Relaxed point defects in PdAl (Pm-3m)

Each is one defect in a periodic cell, named by the atoms that it adds and removes. Nearby atoms may have rearranged, and its site needn't be the most stable one. Unless it was free, the lattice is the bulk crystal's, which may come from another functional.

One Pd vacancy (Al32Pd31), relaxed in r2SCAN:
63
Lattice="6.1031 -6.1031 -6.1031 6.1031 6.1031 -6.1031 6.1031 6.1031 6.1031" pbc="T T T"
Pd 9.178 0 -9.178
Al 7.639 -1.52 -7.639
Al 7.639 1.52 -7.639
Al 10.671 1.536 -7.623
Pd 6.103 -3.044 -6.103
Pd 6.103 0 -6.103
Pd 9.155 0 -6.103
Pd 6.103 3.044 -6.103
Pd 9.131 3.075 -6.103
Pd 12.206 3.052 -6.103
Al 4.623 -4.623 -4.623
Al 4.567 -1.52 -4.567
Al 7.639 -1.52 -4.567
Al 4.567 1.52 -4.567
Al 7.639 1.52 -4.567
Al 10.671 1.536 -4.583
Al 4.623 4.623 -4.623
Al 7.583 4.623 -4.623
Al 10.686 4.567 -4.567
Al 13.727 4.567 -4.567
Pd 3.052 -3.052 -3.052
Pd 6.103 -3.075 -3.075
Pd 6.103 0 -3.052
Pd 3.052 3.052 -3.052
Pd 6.103 3.075 -3.075
Pd 9.155 3.052 -3.052
Pd 9.131 6.103 -3.075
Pd 12.206 6.103 -3.052
Pd 3.028 0 -3.028
Pd 9.178 0 -3.028
Pd 12.206 3.028 -3.028
Pd 6.103 6.103 -3.044
Al 1.48 -1.48 -1.48
Al 4.583 -1.536 -1.536
Al 7.623 -1.536 -1.536
Al 1.48 1.48 -1.48
Al 4.583 1.536 -1.536
Al 7.623 1.536 -1.536
Al 10.726 1.48 -1.48
Al 4.567 4.567 -1.52
Al 7.639 4.567 -1.52
Al 10.671 4.583 -1.536
Al 7.639 7.639 -1.52
Al 10.671 7.623 -1.536
Pd 3.059 0 0
Pd 6.103 0 0
Pd 9.147 0 0
Pd 3.028 3.028 0
Pd 9.178 3.028 0
Pd 6.103 3.052 0
Pd 6.103 6.103 0
Pd 9.155 6.103 0
Pd 9.178 9.178 0
Al 1.48 1.48 1.48
Al 4.583 1.536 1.536
Al 7.623 1.536 1.536
Al 4.567 4.567 1.52
Al 7.639 4.567 1.52
Al 7.639 7.639 1.52
Pd 6.103 6.103 3.044
Pd 3.052 3.052 3.052
Pd 6.103 3.075 3.075
Al 4.623 4.623 4.623

One Al vacancy (Al31Pd32), relaxed in r2SCAN:
63
Lattice="6.1031 -6.1031 -6.1031 6.1031 6.1031 -6.1031 6.1031 6.1031 6.1031" pbc="T T T"
Pd 9.162 -0.001 -9.154
Al 7.629 -1.538 -7.617
Al 7.629 1.526 -7.629
Al 10.693 1.526 -7.641
Pd 9.156 -0.008 -6.104
Pd 9.156 3.059 -6.104
Pd 12.205 3.053 -6.111
Al 4.613 -4.577 -4.577
Al 7.629 -1.562 -4.577
Al 4.589 -1.538 -4.577
Al 4.577 1.526 -4.577
Al 7.629 1.526 -4.577
Al 10.68 1.526 -4.577
Al 4.589 4.589 -4.577
Al 7.629 4.613 -4.577
Al 10.668 4.589 -4.577
Al 13.732 4.577 -4.577
Pd 3.059 -3.05 -3.05
Pd 6.102 -3.05 -3.05
Pd 6.102 -0.008 -3.05
Pd 9.156 -0.008 -3.05
Pd 6.102 3.059 -3.05
Pd 9.156 3.059 -3.05
Pd 6.102 6.102 -3.05
Pd 9.156 6.102 -3.05
Pd 12.198 6.102 -3.05
Pd 3.053 -0.001 -3.044
Pd 3.053 3.053 -3.044
Pd 12.205 3.053 -3.044
Al 7.629 7.629 -1.562
Al 1.526 -1.514 -1.514
Al 4.577 -1.526 -1.526
Al 7.629 -1.538 -1.538
Al 1.526 1.526 -1.49
Al 4.565 1.526 -1.514
Al 7.629 1.526 -1.526
Al 10.693 1.526 -1.514
Al 4.577 4.577 -1.526
Al 7.629 4.589 -1.538
Al 10.68 4.577 -1.526
Al 10.668 7.629 -1.538
Pd 3.053 -0.002 -0.002
Pd 6.095 -0.001 -0.001
Pd 9.162 -0.001 -0.001
Pd 3.053 3.053 -0.002
Pd 6.095 3.053 -0.001
Pd 9.162 3.053 -0.001
Pd 12.205 3.053 -0.002
Pd 6.102 6.102 -0.008
Pd 9.156 6.102 -0.008
Pd 12.205 6.095 -0.001
Pd 9.156 9.156 -0.008
Pd 12.205 9.162 -0.001
Al 4.541 1.526 1.526
Al 7.629 1.526 1.526
Al 4.565 4.565 1.526
Al 7.629 4.577 1.526
Al 7.629 7.629 1.526
Pd 3.053 3.053 3.053
Pd 6.095 3.053 3.053
Pd 6.102 6.102 3.059
Al 4.577 4.577 4.577
Pd 6.102 6.102 6.102
